Relaxed structures: ZrTaRu2

A uniaxial stress strained ZrTaRu2 along [100]. Positive strain is tensile. The atoms and the rest of the lattice relaxed, so that the only stress is the imposed one.

ZrTaRu2 (P4/mmm), relaxed in LDA (Quantum ESPRESSO):
{"group": "P4/mmm", "cell": {"a": 3.113, "c": 6.54}, "sites": [["Ru", "2h", 0.5, 0.5, 0.2645], ["Ta", "1b", 0, 0, 0.5], ["Zr", "1a", 0, 0, 0]]}

ZrTaRu2 (P4/mmm), relaxed in SCAN+rVV10 (VASP):
{"group": "P4/mmm", "cell": {"a": 3.143, "c": 6.613}, "sites": [["Ru", "2h", 0.5, 0.5, 0.266], ["Ta", "1b", 0, 0, 0.5], ["Zr", "1a", 0, 0, 0]]}

ZrTaRu2 (P4/mmm), relaxed in r2SCAN+D3(BJ)-ATM (our DFT code):
{"group": "P4/mmm", "cell": {"a": 3.147, "c": 6.623}, "sites": [["Ru", "2h", 0.5, 0.5, 0.2652], ["Ta", "1b", 0, 0, 0.5], ["Zr", "1a", 0, 0, 0]]}

ZrTaRu2 (P4/mmm), relaxed in HSE06 (our DFT code):
{"group": "P4/mmm", "cell": {"a": 3.142, "c": 6.634}, "sites": [["Ru", "2h", 0.5, 0.5, 0.2658], ["Ta", "1b", 0, 0, 0.5], ["Zr", "1a", 0, 0, 0]]}

ZrTaRu2 (P4/mmm), -1.2% uniaxial strain along [100], relaxed in r2SCAN (our DFT code):
{"group": "Pmmm", "cell": {"a": 3.114, "b": 3.16, "c": 6.681}, "sites": [["Ru", "2t", 0.5, 0.5, 0.2668], ["Ta", "1c", 0, 0, 0.5], ["Zr", "1a", 0, 0, 0]]}

ZrTaRu2 (P4/mmm), -1.2% uniaxial strain along [100], relaxed in PBEsol (VASP):
{"group": "Pmmm", "cell": {"a": 3.097, "b": 3.143, "c": 6.629}, "sites": [["Ru", "2t", 0.5, 0.5, 0.2653], ["Ta", "1c", 0, 0, 0.5], ["Zr", "1a", 0, 0, 0]]}

ZrTaRu2 (P4/mmm), -1.2% uniaxial strain along [100], relaxed in SCAN+rVV10 (VASP):
{"group": "Pmmm", "cell": {"a": 3.104, "b": 3.148, "c": 6.653}, "sites": [["Ru", "2t", 0.5, 0.5, 0.2669], ["Ta", "1c", 0, 0, 0.5], ["Zr", "1a", 0, 0, 0]]}

ZrTaRu2 (P4/mmm), -1.2% uniaxial strain along [100], relaxed in r2SCAN+D3(BJ)-ATM (our DFT code):
{"group": "Pmmm", "cell": {"a": 3.109, "b": 3.153, "c": 6.661}, "sites": [["Ru", "2t", 0.5, 0.5, 0.266], ["Ta", "1c", 0, 0, 0.5], ["Zr", "1a", 0, 0, 0]]}

ZrTaRu2 (P4/mmm), -1.2% uniaxial strain along [100], relaxed in HSE06 (our DFT code):
{"group": "Pmmm", "cell": {"a": 3.104, "b": 3.148, "c": 6.656}, "sites": [["Ru", "2t", 0.5, 0.5, 0.2661], ["Ta", "1c", 0, 0, 0.5], ["Zr", "1a", 0, 0, 0]]}

ZrTaRu2 (P4/mmm), +1.2% uniaxial strain along [100], relaxed in r2SCAN (our DFT code):
{"group": "Pmmm", "cell": {"a": 3.148, "b": 3.19, "c": 6.601}, "sites": [["Ru", "2t", 0.5, 0.5, 0.2651], ["Ta", "1c", 0, 0, 0.5], ["Zr", "1a", 0, 0, 0]]}

ZrTaRu2 (P4/mmm), +1.2% uniaxial strain along [100], relaxed in PBEsol (VASP):
{"group": "Pmmm", "cell": {"a": 3.13, "b": 3.172, "c": 6.543}, "sites": [["Ru", "2t", 0.5, 0.5, 0.2636], ["Ta", "1c", 0, 0, 0.5], ["Zr", "1a", 0, 0, 0]]}

ZrTaRu2 (P4/mmm), +1.2% uniaxial strain along [100], relaxed in SCAN+rVV10 (VASP):
{"group": "Pmmm", "cell": {"a": 3.138, "b": 3.18, "c": 6.574}, "sites": [["Ru", "2t", 0.5, 0.5, 0.2653], ["Ta", "1c", 0, 0, 0.5], ["Zr", "1a", 0, 0, 0]]}

ZrTaRu2 (P4/mmm), +1.2% uniaxial strain along [100], relaxed in r2SCAN+D3(BJ)-ATM (our DFT code):
{"group": "Pmmm", "cell": {"a": 3.145, "b": 3.185, "c": 6.571}, "sites": [["Ru", "2t", 0.5, 0.5, 0.2642], ["Ta", "1c", 0, 0, 0.5], ["Zr", "1a", 0, 0, 0]]}

ZrTaRu2 (P4/mmm), +1.2% uniaxial strain along [100], relaxed in HSE06 (our DFT code):
{"group": "Pmmm", "cell": {"a": 3.135, "b": 3.179, "c": 6.608}, "sites": [["Ru", "2t", 0.5, 0.5, 0.2655], ["Ta", "1c", 0, 0, 0.5], ["Zr", "1a", 0, 0, 0]]}

ZrTaRu2 (P4/mmm), +2.4% uniaxial strain along [100], relaxed in r2SCAN (our DFT code):
{"group": "Pmmm", "cell": {"a": 3.167, "b": 3.228, "c": 6.468}, "sites": [["Ru", "2t", 0.5, 0.5, 0.2623], ["Ta", "1c", 0, 0, 0.5], ["Zr", "1a", 0, 0, 0]]}

ZrTaRu2 (P4/mmm), +2.4% uniaxial strain along [100], relaxed in PBEsol (VASP):
{"group": "Pmmm", "cell": {"a": 3.144, "b": 3.21, "c": 6.428}, "sites": [["Ru", "2t", 0.5, 0.5, 0.2616], ["Ta", "1c", 0, 0, 0.5], ["Zr", "1a", 0, 0, 0]]}

ZrTaRu2 (P4/mmm), +2.4% uniaxial strain along [100], relaxed in LDA (Quantum ESPRESSO):
{"group": "Pmmm", "cell": {"a": 3.124, "b": 3.187, "c": 6.371}, "sites": [["Ru", "2t", 0.5, 0.5, 0.2614], ["Ta", "1c", 0, 0, 0.5], ["Zr", "1a", 0, 0, 0]]}

ZrTaRu2 (P4/mmm), +2.4% uniaxial strain along [100], relaxed in SCAN+rVV10 (VASP):
{"group": "Pmmm", "cell": {"a": 3.144, "b": 3.218, "c": 6.485}, "sites": [["Ru", "2t", 0.5, 0.5, 0.2642], ["Ta", "1c", 0, 0, 0.5], ["Zr", "1a", 0, 0, 0]]}

ZrTaRu2 (P4/mmm), +2.4% uniaxial strain along [100], relaxed in r2SCAN+D3(BJ)-ATM (our DFT code):
{"group": "Pmmm", "cell": {"a": 3.16, "b": 3.222, "c": 6.45}, "sites": [["Ru", "2t", 0.5, 0.5, 0.2619], ["Ta", "1c", 0, 0, 0.5], ["Zr", "1a", 0, 0, 0]]}

ZrTaRu2 (P4/mmm), +2.4% uniaxial strain along [100], relaxed in HSE06 (our DFT code):
{"group": "Pmmm", "cell": {"a": 3.171, "b": 3.217, "c": 6.407}, "sites": [["Ru", "2t", 0.5, 0.5, 0.2602], ["Ta", "1c", 0, 0, 0.5], ["Zr", "1a", 0, 0, 0]]}

ZrTaRu2 (P4/mmm), +2.4% uniaxial strain along [100], other dimensions held, relaxed in r2SCAN (our DFT code):
{"group": "Pmmm", "cell": {"a": 3.152, "b": 3.228, "c": 6.648}, "sites": [["Ru", "2t", 0.5, 0.5, 0.2665], ["Ta", "1c", 0, 0, 0.5], ["Zr", "1a", 0, 0, 0]]}

ZrTaRu2 (P4/mmm), +2.4% uniaxial strain along [100], other dimensions held, relaxed in PBEsol (VASP):
{"group": "Pmmm", "cell": {"a": 3.135, "b": 3.21, "c": 6.593}, "sites": [["Ru", "2t", 0.5, 0.5, 0.2651], ["Ta", "1c", 0, 0, 0.5], ["Zr", "1a", 0, 0, 0]]}

ZrTaRu2 (P4/mmm), +2.4% uniaxial strain along [100], other dimensions held, relaxed in SCAN+rVV10 (VASP):
{"group": "Pmmm", "cell": {"a": 3.142, "b": 3.218, "c": 6.612}, "sites": [["Ru", "2t", 0.5, 0.5, 0.2658], ["Ta", "1c", 0, 0, 0.5], ["Zr", "1a", 0, 0, 0]]}

ZrTaRu2 (P4/mmm), +2.4% uniaxial strain along [100], other dimensions held, relaxed in r2SCAN+D3(BJ)-ATM (our DFT code):
{"group": "Pmmm", "cell": {"a": 3.147, "b": 3.222, "c": 6.623}, "sites": [["Ru", "2t", 0.5, 0.5, 0.2657], ["Ta", "1c", 0, 0, 0.5], ["Zr", "1a", 0, 0, 0]]}

ZrTaRu2 (P4/mmm), +2.4% uniaxial strain along [100], other dimensions held, relaxed in HSE06 (our DFT code):
{"group": "Pmmm", "cell": {"a": 3.141, "b": 3.217, "c": 6.635}, "sites": [["Ru", "2t", 0.5, 0.5, 0.2661], ["Ta", "1c", 0, 0, 0.5], ["Zr", "1a", 0, 0, 0]]}
